Relaxed structures: C2/m Ga4GeO8(001) on F-43m TaRuSb(110)

3 cells of Ga4GeO8(001) on 2 of TaRuSb(110), with [130] along [1-1-2]; the film is strained by +0.8% and −3.7% in the plane and +1.1% along its normal. The learned potential PET-MAD placed the film on the substrate, for up to three pairs of terminations. DFT then relaxed up to 6 Å on each side of the interface, with the rest of the substrate held and the rest of the film rigid, and the same atoms of each slab alone.

The interface (36 Ga, 9 Ge, 72 O, 22 Ru, 22 Sb and 22 Ta atoms), relaxed in r2SCAN+rVV10:
183
Lattice="4.342 6.1405 0 -4.342 6.1405 0 0 0 60.48" pbc="T T F"
Sb 0.003 2.966 7.194
Sb 0.003 9.106 7.194
Ru -2.166 4.646 7.505
Ru 2.176 4.646 7.505
Ta -4.34 6.138 7.506
Ta 0.002 6.138 7.506
Ru 0 1.495 9.546
Ta -2.169 3.086 9.476
Ta 2.173 3.086 9.476
Ru 0 7.636 9.546
Sb -2.171 6.159 9.601
Sb 2.171 6.159 9.601
Sb 0 3.068 11.689
Ru -2.171 4.607 11.723
Ru 2.171 4.607 11.723
Ta 0.002 6.13 11.735
Sb 0 9.208 11.689
Ta 0.002 12.27 11.735
Ru 0 1.535 13.873
Ta -2.171 3.07 13.873
Ta 2.171 3.07 13.873
Sb -2.171 6.141 13.873
Sb 2.171 6.141 13.873
Ru 0 7.676 13.873
Ta 0 0 16.044
Sb 0 3.07 16.044
Ru -2.171 4.605 16.044
Ru 2.171 4.605 16.044
Ta 0 6.141 16.044
Sb 0 9.211 16.044
Ru 0 1.535 18.215
Ta -2.171 3.07 18.215
Ta 2.171 3.07 18.215
Sb -2.171 6.141 18.215
Sb 2.171 6.141 18.215
Ru 0 7.676 18.215
Ta 0 0 20.386
Sb 0 3.07 20.386
Ru -2.171 4.605 20.386
Ru 2.171 4.605 20.386
Ta 0 6.141 20.386
Sb 0 9.211 20.386
Ru 0 1.535 22.557
Ta -2.171 3.07 22.557
Ta 2.171 3.07 22.557
Sb -2.171 6.141 22.557
Sb 2.171 6.141 22.557
Ru 0 7.676 22.557
Sb -0.011 3.076 24.716
Ru 2.163 4.599 24.718
Ta -0.017 6.153 24.735
Sb 0.003 9.225 24.711
Ta 0.002 12.273 24.717
Ru -2.174 4.613 24.751
Ru -0.013 1.494 26.841
Sb 2.129 6.144 26.846
Ru -0.014 7.704 26.848
Ta -2.176 3.097 26.943
Ta 2.163 3.093 26.886
Sb -2.166 6.12 26.948
Sb 0.046 2.974 28.999
Ru 2.106 4.657 29.078
Ta 0.004 6.129 29.123
Ta 4.216 6.298 29.091
Sb -0.055 9.135 29.091
Ru -2.079 4.596 29.2
O 2.596 6.54 30.233
O -3.202 6.234 30.57
O -0.173 6.275 31.005
Ga 2.398 3.958 31.428
Ga -0.527 4.198 31.442
Ga 1.109 10.132 31.45
Ga 2.483 7.252 31.972
O -0.428 2.223 32.059
Ga -3.326 7.277 32.112
O -1.89 8.364 32.176
O 1.122 8.415 32.282
Ga -0.379 7.446 32.384
O -0.425 10.74 32.39
O 0.974 4.498 32.541
O -1.903 4.67 32.59
O 2.445 6.343 33.624
O -3.362 6.408 33.744
O -0.432 6.405 33.864
Ge 1.002 5.229 34.243
Ge -0.452 11.409 34.208
Ge -1.905 5.27 34.295
O -0.459 4.097 34.785
O 2.466 4.091 34.751
O 0.977 10.25 34.769
O 1.012 5.965 35.935
O 3.882 6.003 35.91
O -1.908 5.986 35.958
Ga -0.452 3.274 36.429
Ga -1.899 9.415 36.429
Ga 0.996 9.415 36.429
O 0.996 2.21 36.603
O -0.452 8.35 36.603
O 2.443 8.35 36.603
Ga -3.347 6.461 37.048
Ga -0.452 6.461 37.048
Ga 2.442 6.461 37.048
O -0.452 4.513 37.825
O 2.443 4.513 37.825
O 0.996 10.654 37.825
O -1.9 6.662 38.415
O 0.995 6.662 38.415
O 3.889 6.662 38.415
Ga -1.899 4.713 39.192
Ga 0.996 4.713 39.192
Ga -0.451 10.854 39.192
O -1.899 2.825 39.637
O 0.996 2.825 39.637
O -0.452 8.966 39.637
Ga -0.452 1.76 39.81
Ga -1.899 7.9 39.81
Ga 0.996 7.9 39.81
O -3.346 5.168 40.329
O -0.451 5.168 40.329
O 2.443 5.168 40.329
O -0.451 0.927 41.461
O -1.899 7.067 41.461
O 0.996 7.067 41.461
Ge -3.346 5.93 42.005
Ge -0.451 5.93 42.005
Ge 2.443 5.93 42.005
O -1.899 4.793 42.548
O 0.996 4.793 42.548
O -0.451 10.933 42.548
O -3.347 6.691 43.682
O -0.453 6.691 43.682
O 2.442 6.691 43.682
Ga -1.899 3.959 44.199
Ga 0.996 3.959 44.199
Ga -0.452 10.099 44.199
O -0.452 2.894 44.374
O -1.899 9.035 44.374
O 0.996 9.035 44.374
Ga -0.453 1.006 44.819
Ga -1.9 7.146 44.819
Ga 0.995 7.146 44.819
O -1.899 5.198 45.595
O 0.996 5.198 45.595
O -0.451 11.338 45.595
O -3.347 7.346 46.186
O -0.453 7.346 46.186
O 2.442 7.346 46.186
Ga -3.346 5.398 46.962
Ga -0.452 5.398 46.962
Ga 2.443 5.398 46.962
O -0.452 3.51 47.407
O 2.443 3.51 47.407
O 0.996 9.65 47.407
Ga 0.996 2.445 47.581
Ga -0.452 8.585 47.581
Ga 2.443 8.585 47.581
O -1.899 5.852 48.099
O 0.996 5.852 48.099
O 3.891 5.852 48.099
O 0.995 1.571 49.159
O -0.453 7.712 49.159
O 2.442 7.712 49.159
Ge -1.9 6.656 49.776
Ge 0.995 6.656 49.776
Ge 3.89 6.656 49.776
O -3.347 5.645 50.541
O -0.453 5.645 50.541
O 2.442 5.645 50.541
O -0.452 1.794 51.197
O -1.899 7.934 51.197
O 0.995 7.934 51.197
Ga 0.996 1.93 52.305
Ga -0.452 8.071 52.305
Ga 2.443 8.071 52.305
Ga -3.346 5.031 52.409
Ga -0.451 5.031 52.409
Ga 2.443 5.031 52.409
O -1.899 3.856 52.636
O 0.996 3.856 52.636
O -0.451 9.996 52.636
O -3.345 6.578 53.317
O -0.451 6.578 53.317
O 2.444 6.578 53.317

The strained slab of C2/m Ga4GeO8(001) alone (36 Ga, 9 Ge and 72 O atoms), relaxed in r2SCAN+rVV10:
117
Lattice="4.342 6.1405 0 -4.342 6.1405 0 0 0 35.84" pbc="T T F"
O -3.4 5.286 6.611
O -0.506 5.286 6.611
O 2.389 5.286 6.611
O -0.505 1.881 7.284
O -1.952 8.022 7.284
O 0.943 8.022 7.285
Ga -3.399 6.843 7.502
Ga -0.504 6.843 7.502
Ga 2.39 6.843 7.502
Ga -0.505 3.793 7.632
Ga 2.39 3.793 7.632
Ga 0.943 9.934 7.632
O -1.952 3.941 8.744
O 0.943 3.941 8.744
O -0.505 10.081 8.744
O -3.399 6.235 9.363
O -0.504 6.234 9.363
O 2.391 6.235 9.363
Ge -1.952 5.25 10.146
Ge 0.943 5.25 10.146
Ge -0.504 11.39 10.146
O -0.504 4.205 10.794
O 2.391 4.204 10.794
O 0.943 10.345 10.794
O -1.951 6.131 11.772
O 0.943 6.131 11.773
O 3.838 6.131 11.772
Ga -0.504 3.292 12.349
Ga -1.951 9.433 12.349
Ga 0.944 9.433 12.349
O 0.944 2.228 12.524
O -0.503 8.368 12.524
O 2.391 8.368 12.524
Ga -3.399 6.479 12.969
Ga -0.504 6.479 12.969
Ga 2.39 6.479 12.969
O -0.503 4.531 13.745
O 2.392 4.531 13.745
O 0.944 10.672 13.745
O -1.952 6.68 14.336
O 0.943 6.68 14.336
O 3.838 6.68 14.336
Ga -1.951 4.731 15.112
Ga 0.944 4.731 15.112
Ga -0.503 10.872 15.112
O -1.951 2.843 15.557
O 0.944 2.843 15.557
O -0.503 8.984 15.557
Ga -0.503 1.778 15.731
Ga -1.951 7.918 15.731
Ga 0.944 7.918 15.731
O -3.398 5.186 16.249
O -0.503 5.186 16.249
O 2.392 5.186 16.249
O -0.503 0.945 17.382
O -1.95 7.086 17.382
O 0.944 7.086 17.382
Ge -3.398 5.949 17.925
Ge -0.503 5.949 17.925
Ge 2.392 5.948 17.925
O -1.95 4.811 18.469
O 0.944 4.811 18.469
O -0.503 10.951 18.469
O -3.399 6.709 19.602
O -0.504 6.709 19.602
O 2.39 6.709 19.602
Ga -1.951 3.977 20.12
Ga 0.944 3.977 20.12
Ga -0.503 10.117 20.12
O -0.504 2.912 20.295
O -1.951 9.053 20.295
O 0.944 9.053 20.295
Ga -0.504 1.024 20.739
Ga -1.952 7.164 20.739
Ga 0.943 7.164 20.739
O -1.951 5.216 21.516
O 0.944 5.216 21.516
O -0.503 11.356 21.516
O -3.399 7.364 22.107
O -0.504 7.364 22.107
O 2.39 7.364 22.107
Ga -3.398 5.416 22.883
Ga -0.503 5.416 22.883
Ga 2.391 5.416 22.883
O -0.503 3.528 23.328
O 2.391 3.528 23.328
O 0.944 9.668 23.328
Ga 0.944 2.463 23.502
Ga -0.503 8.603 23.502
Ga 2.391 8.603 23.502
O -1.95 5.87 24.02
O 0.944 5.87 24.02
O 3.839 5.87 24.02
O 0.943 1.589 25.08
O -0.504 7.73 25.08
O 2.391 7.73 25.08
Ge -1.951 6.674 25.697
Ge 0.943 6.674 25.697
Ge 3.838 6.674 25.697
O -3.399 5.663 26.462
O -0.504 5.663 26.462
O 2.39 5.663 26.462
O -0.503 1.812 27.118
O -1.951 7.952 27.118
O 0.944 7.952 27.118
Ga 0.944 1.948 28.226
Ga -0.503 8.089 28.226
Ga 2.391 8.089 28.226
Ga -3.398 5.049 28.33
Ga -0.503 5.049 28.33
Ga 2.392 5.049 28.33
O -1.951 3.874 28.557
O 0.944 3.874 28.557
O -0.503 10.015 28.557
O -3.397 6.596 29.238
O -0.502 6.596 29.238
O 2.392 6.596 29.238
